Relaxed structures: P42/nmc ZrO2(101) on C2/c SrSiO3(10-1)

4 cells of ZrO2(101) on 1 of SrSiO3(10-1), with [010] along [010]; the film is strained by +3.5% and −1.0% in the plane and −0.9% along its normal. The learned potential PET-MAD placed the film on the substrate, for up to three pairs of terminations. DFT then relaxed up to 6 Å on each side of the interface, with the rest of the substrate held and the rest of the film rigid, and the same atoms of each slab alone.

The interface (184 O, 24 Si, 24 Sr and 56 Zr atoms), relaxed in r2SCAN+rVV10:
288
Lattice="7.1194 0 0 0 13.0894 0 0 0 53.76" pbc="T T F"
O 0.899 10.55 7.149
O 2.652 4.014 7.15
Sr 1.597 2.084 8.14
Sr 1.968 8.631 8.139
Si 3.199 4.836 8.365
Si 0.361 11.38 8.364
O 4.858 4.779 8.588
O 5.822 11.328 8.593
O 2.848 6.376 8.699
O 0.72 12.918 8.693
O 6.605 2.725 8.832
O 4.081 9.27 8.825
Si 5.866 3.917 9.573
Si 4.815 10.461 9.572
Sr 5.453 0.608 9.712
O 2.6 3.989 9.724
Sr 5.224 7.15 9.711
O 0.963 10.532 9.721
O 2.925 1.468 10.322
O 0.639 8.012 10.32
O 6.627 5.027 10.441
O 4.05 11.567 10.442
O 4.903 3.101 10.681
O 5.778 9.644 10.679
Si 3.258 2.953 10.836
Si 0.304 9.496 10.834
Sr 1.66 5.887 11.142
Sr 1.899 12.432 11.141
O 6.477 0.153 11.8
O 4.201 6.697 11.801
O 2.894 3.55 12.264
O 0.666 10.095 12.262
Sr 5.401 4.478 12.851
Sr 5.278 11.023 12.851
Si 6.816 0.875 13.176
Si 3.863 7.42 13.176
O 1.352 0.754 13.361
O 2.208 7.298 13.361
O 0.46 5.364 13.516
O 3.1 11.909 13.516
O 6.443 2.378 13.555
O 4.236 8.922 13.555
Sr 1.78 3.199 14.395
Si 1.192 6.471 14.395
O 4.501 6.471 14.395
Sr 1.78 9.743 14.395
Si 2.368 13.016 14.395
O 6.178 13.016 14.395
O 4.236 4.02 15.235
O 6.443 10.565 15.235
O 3.1 1.034 15.274
O 0.46 7.578 15.274
O 2.208 5.644 15.429
O 1.352 12.189 15.429
Si 3.863 5.522 15.614
Si 6.816 12.067 15.614
Sr 5.278 1.92 15.939
Sr 5.401 8.464 15.939
O 0.657 2.791 16.554
O 2.903 9.335 16.554
O 4.216 6.254 16.987
O 6.463 12.799 16.987
Sr 1.841 0.581 17.602
Sr 1.718 7.125 17.602
Si 0.303 3.523 17.927
Si 3.256 10.068 17.927
O 5.767 3.401 18.112
O 4.912 9.946 18.112
O 4.02 1.466 18.268
O 0.676 5.025 18.306
O 6.659 8.011 18.268
O 2.884 11.57 18.306
O 0.942 2.574 19.146
Si 4.751 2.574 19.146
Sr 5.34 5.846 19.146
O 2.618 9.118 19.146
Si 5.928 9.118 19.146
Sr 5.34 12.391 19.146
O 0.676 0.122 19.986
O 4.02 3.681 20.025
O 2.884 6.667 19.986
O 6.659 10.226 20.025
O 5.767 1.747 20.18
O 4.912 8.291 20.18
Si 0.303 1.625 20.365
Si 3.256 8.169 20.365
Sr 1.821 4.566 20.706
Sr 1.738 11.11 20.705
O 6.415 5.467 21.275
O 4.261 12.012 21.273
O 0.665 2.35 21.736
O 2.894 8.894 21.736
Sr 5.183 3.2 22.357
Sr 5.493 9.744 22.356
Si 6.79 6.126 22.675
Si 3.886 12.671 22.673
O 1.298 5.909 22.855
O 2.258 12.457 22.854
O 4.186 1.086 23.128
O 6.492 7.631 23.13
O 2.977 3.964 23.244
O 0.58 10.51 23.235
O 6.093 5.16 23.834
O 4.581 11.705 23.833
Sr 1.689 1.877 23.884
Sr 1.867 8.422 23.882
Si 2.258 5.17 24.018
Si 1.297 11.715 24.014
O 6.501 2.69 24.582
O 3.083 6.382 24.597
O 4.175 9.234 24.58
O 0.471 12.925 24.596
Si 6.665 4.198 25.072
O 1.177 4.529 25.14
Si 4.008 10.742 25.069
O 2.377 11.07 25.133
Sr 5.51 0.563 25.362
Sr 5.165 7.109 25.364
O 5.748 4.701 26.287
O 4.92 11.247 26.287
O 0.359 6.464 27.256
O 3.185 13.001 27.262
O 5.281 2.164 27.412
O 1.681 2.42 27.432
O 5.379 8.711 27.414
O 1.86 8.974 27.437
O 3.597 6.313 27.455
O 7.065 12.856 27.455
Zr 3.449 1.668 28.244
Zr 7.108 1.68 28.244
Zr 0.092 8.216 28.245
Zr 3.553 8.226 28.244
Zr 5.241 5.027 28.256
Zr 1.729 5.22 28.251
Zr 5.417 11.573 28.257
Zr 1.811 11.761 28.254
O 3.516 4.009 28.686
O 7.098 4.136 28.75
O 0.021 10.554 28.691
O 3.565 10.678 28.754
O 5.146 0.3 29.199
O 1.714 0.445 29.242
O 5.516 6.844 29.198
O 1.827 6.991 29.241
O 3.512 1.947 30.329
O 7.019 1.96 30.283
O 0.029 8.491 30.331
O 3.642 8.503 30.283
O 1.766 4.737 30.486
O 5.283 4.673 30.536
O 5.376 11.22 30.541
O 1.774 11.28 30.487
Zr 3.519 3.839 31.116
Zr 7.088 3.869 31.091
Zr 0.02 10.383 31.116
Zr 3.572 10.413 31.092
Zr 5.317 0.673 31.208
Zr 5.342 7.218 31.207
Zr 1.774 0.681 31.272
Zr 1.765 7.225 31.272
O 3.552 6.312 31.739
O 7.116 6.274 31.74
O 3.542 12.82 31.74
O 7.107 12.858 31.74
O 1.729 2.583 32.061
O 5.311 2.556 32.079
O 1.812 9.126 32.061
O 5.349 9.1 32.079
O 3.55 4.135 33.18
O 7.11 4.135 33.18
O 3.55 10.68 33.18
O 7.11 10.68 33.18
O 1.77 0.347 33.518
O 5.329 0.347 33.518
O 1.77 6.891 33.518
O 5.329 6.891 33.518
Zr 3.548 6.004 34.047
Zr 7.108 6.004 34.047
Zr 3.548 12.549 34.047
Zr 7.108 12.549 34.047
Zr 1.772 2.817 34.126
Zr 5.332 2.817 34.126
Zr 1.772 9.361 34.126
Zr 5.332 9.361 34.126
O 3.551 1.937 34.664
O 7.111 1.937 34.664
O 3.551 8.482 34.664
O 7.111 8.482 34.664
O 1.769 4.686 34.991
O 5.329 4.686 34.991
O 1.769 11.231 34.991
O 5.329 11.231 34.991
O 3.55 6.251 36.113
O 7.11 6.251 36.113
O 3.55 12.796 36.113
O 7.11 12.796 36.113
O 1.77 2.463 36.45
O 5.329 2.463 36.45
O 1.77 9.008 36.45
O 5.329 9.008 36.45
Zr 3.548 1.576 36.979
Zr 7.108 1.576 36.979
Zr 3.548 8.121 36.979
Zr 7.108 8.121 36.979
Zr 1.772 4.933 37.058
Zr 5.332 4.933 37.058
Zr 1.772 11.478 37.058
Zr 5.332 11.478 37.058
O 3.551 4.053 37.597
O 7.111 4.053 37.597
O 3.551 10.598 37.597
O 7.111 10.598 37.597
O 1.769 0.258 37.924
O 5.329 0.258 37.924
O 1.769 6.803 37.924
O 5.329 6.803 37.924
O 3.55 1.823 39.045
O 7.11 1.823 39.045
O 3.55 8.368 39.045
O 7.11 8.368 39.045
O 1.77 4.58 39.383
O 5.329 4.58 39.383
O 1.77 11.124 39.383
O 5.329 11.124 39.383
Zr 3.548 3.692 39.912
Zr 7.108 3.692 39.912
Zr 3.548 10.237 39.912
Zr 7.108 10.237 39.912
Zr 1.772 0.505 39.991
Zr 5.332 0.505 39.991
Zr 1.772 7.05 39.991
Zr 5.332 7.05 39.991
O 3.551 6.17 40.529
O 7.111 6.17 40.529
O 3.551 12.715 40.529
O 7.111 12.715 40.529
O 1.769 2.374 40.856
O 5.329 2.374 40.856
O 1.769 8.919 40.856
O 5.329 8.919 40.856
O 3.55 3.94 41.974
O 7.11 3.94 41.974
O 3.55 10.484 41.974
O 7.11 10.484 41.974
O 1.771 0.189 42.284
O 5.331 0.189 42.284
O 1.771 6.733 42.284
O 5.331 6.733 42.284
Zr 3.549 5.831 42.784
Zr 7.109 5.831 42.784
Zr 3.549 12.375 42.784
Zr 7.109 12.375 42.784
Zr 1.775 2.702 42.947
Zr 5.335 2.702 42.947
Zr 1.775 9.247 42.947
Zr 5.335 9.247 42.947
O 3.554 1.783 43.481
O 7.113 1.783 43.481
O 3.554 8.328 43.481
O 7.113 8.328 43.481
O 1.77 4.583 43.762
O 5.33 4.583 43.762
O 1.77 11.128 43.762
O 5.33 11.128 43.762
O 3.55 6.127 44.818
O 7.109 6.127 44.818
O 3.55 12.672 44.818
O 7.109 12.672 44.818
O 1.774 2.398 45.195
O 5.334 2.398 45.195
O 1.774 8.943 45.195
O 5.334 8.943 45.195
Zr 3.557 1.387 45.66
Zr 7.116 1.387 45.66
Zr 3.557 7.932 45.66
Zr 7.116 7.932 45.66
Zr 1.773 4.899 45.85
Zr 5.332 4.899 45.85
Zr 1.773 11.443 45.85
Zr 5.332 11.443 45.85
O 3.553 4.068 46.486
O 7.112 4.068 46.486
O 3.553 10.613 46.486
O 7.112 10.613 46.486
O 1.767 0.281 46.612
O 5.327 0.281 46.612
O 1.767 6.825 46.612
O 5.327 6.825 46.612

The strained slab of P42/nmc ZrO2(101) alone (112 O and 56 Zr atoms), relaxed in r2SCAN+rVV10:
168
Lattice="7.1194 0 0 0 13.0894 0 0 0 33.6" pbc="T T F"
O 6.795 6.369 7.155
O 0.298 12.911 7.157
O 3.516 6.185 7.331
O 3.58 12.729 7.331
O 5.398 2.358 7.365
O 1.698 8.905 7.366
O 1.875 2.605 7.509
O 5.22 9.15 7.508
Zr 0.07 1.626 8.036
Zr 7.024 8.172 8.036
Zr 3.664 1.602 8.072
Zr 3.431 8.148 8.072
Zr 5.404 5.23 8.204
Zr 1.691 11.773 8.204
Zr 1.945 4.918 8.256
Zr 5.151 11.463 8.256
O 3.697 4.037 8.734
O 0.016 4.174 8.672
O 3.399 10.582 8.735
O 7.079 10.717 8.673
O 5.431 0.29 9.024
O 1.664 6.835 9.024
O 1.808 0.459 9.097
O 5.288 7.005 9.098
O 3.653 1.894 10.136
O 7.098 1.949 10.128
O 3.443 8.438 10.136
O 7.117 8.493 10.129
O 1.847 4.66 10.39
O 5.249 11.205 10.391
O 5.379 4.791 10.459
O 1.716 11.336 10.459
Zr 0.023 3.823 10.948
Zr 7.072 10.368 10.949
Zr 3.647 3.786 10.976
Zr 3.449 10.331 10.976
Zr 1.757 0.648 11.133
Zr 5.323 0.663 11.06
Zr 1.771 7.209 11.06
Zr 5.336 7.193 11.133
O 0.009 6.303 11.613
O 3.544 6.305 11.618
O 3.55 12.85 11.618
O 7.085 12.848 11.613
O 1.793 2.546 11.92
O 5.343 2.567 11.918
O 1.752 9.111 11.919
O 5.302 9.09 11.919
O 3.547 4.122 13.042
O 7.107 4.122 13.042
O 3.547 10.666 13.042
O 7.107 10.666 13.042
O 1.767 0.334 13.38
O 5.327 0.334 13.38
O 1.767 6.878 13.38
O 5.327 6.878 13.38
Zr 3.546 5.991 13.909
Zr 7.105 5.991 13.909
Zr 3.546 12.536 13.909
Zr 7.105 12.536 13.909
Zr 1.769 2.804 13.988
Zr 5.329 2.804 13.988
Zr 1.769 9.348 13.988
Zr 5.329 9.348 13.988
O 3.548 1.924 14.527
O 7.108 1.924 14.527
O 3.548 8.469 14.527
O 7.108 8.469 14.527
O 1.767 4.673 14.853
O 5.326 4.673 14.853
O 1.767 11.218 14.853
O 5.326 11.218 14.853
O 3.547 6.238 15.975
O 7.107 6.238 15.975
O 3.547 12.783 15.975
O 7.107 12.783 15.975
O 1.767 2.45 16.312
O 5.327 2.45 16.312
O 1.767 8.995 16.312
O 5.327 8.995 16.312
Zr 3.546 1.563 16.841
Zr 7.105 1.563 16.841
Zr 3.546 8.108 16.841
Zr 7.105 8.108 16.841
Zr 1.769 4.92 16.92
Zr 5.329 4.92 16.92
Zr 1.769 11.465 16.92
Zr 5.329 11.465 16.92
O 3.548 4.04 17.459
O 7.108 4.04 17.459
O 3.548 10.585 17.459
O 7.108 10.585 17.459
O 1.767 0.245 17.786
O 5.326 0.245 17.786
O 1.767 6.79 17.786
O 5.326 6.79 17.786
O 3.547 1.81 18.908
O 7.107 1.81 18.908
O 3.547 8.355 18.908
O 7.107 8.355 18.908
O 1.767 4.567 19.245
O 5.327 4.567 19.245
O 1.767 11.111 19.245
O 5.327 11.111 19.245
Zr 3.546 3.679 19.774
Zr 7.105 3.679 19.774
Zr 3.546 10.224 19.774
Zr 7.105 10.224 19.774
Zr 1.769 0.492 19.853
Zr 5.329 0.492 19.853
Zr 1.769 7.037 19.853
Zr 5.329 7.037 19.853
O 3.548 6.157 20.392
O 7.108 6.157 20.392
O 3.548 12.702 20.392
O 7.108 12.702 20.392
O 1.767 2.361 20.718
O 5.326 2.361 20.718
O 1.767 8.906 20.718
O 5.326 8.906 20.718
O 3.547 3.927 21.836
O 7.107 3.927 21.836
O 3.547 10.471 21.836
O 7.107 10.471 21.836
O 1.768 0.176 22.146
O 5.328 0.176 22.146
O 1.768 6.72 22.146
O 5.328 6.72 22.146
Zr 3.547 5.818 22.646
Zr 7.106 5.818 22.646
Zr 3.547 12.362 22.646
Zr 7.106 12.362 22.646
Zr 1.772 2.689 22.809
Zr 5.332 2.689 22.809
Zr 1.772 9.234 22.809
Zr 5.332 9.234 22.809
O 3.551 1.77 23.343
O 7.11 1.77 23.343
O 3.551 8.315 23.343
O 7.11 8.315 23.343
O 1.767 4.571 23.624
O 5.327 4.571 23.624
O 1.767 11.115 23.624
O 5.327 11.115 23.624
O 3.547 6.114 24.68
O 7.106 6.114 24.68
O 3.547 12.659 24.68
O 7.106 12.659 24.68
O 1.771 2.385 25.057
O 5.331 2.385 25.057
O 1.771 8.93 25.057
O 5.331 8.93 25.057
Zr 3.554 1.375 25.522
Zr 7.114 1.375 25.522
Zr 3.554 7.919 25.522
Zr 7.114 7.919 25.522
Zr 1.77 4.886 25.712
Zr 5.33 4.886 25.712
Zr 1.77 11.43 25.712
Zr 5.33 11.43 25.712
O 3.55 4.055 26.349
O 7.11 4.055 26.349
O 3.55 10.6 26.349
O 7.11 10.6 26.349
O 1.764 0.268 26.474
O 5.324 0.268 26.474
O 1.764 6.812 26.474
O 5.324 6.812 26.474
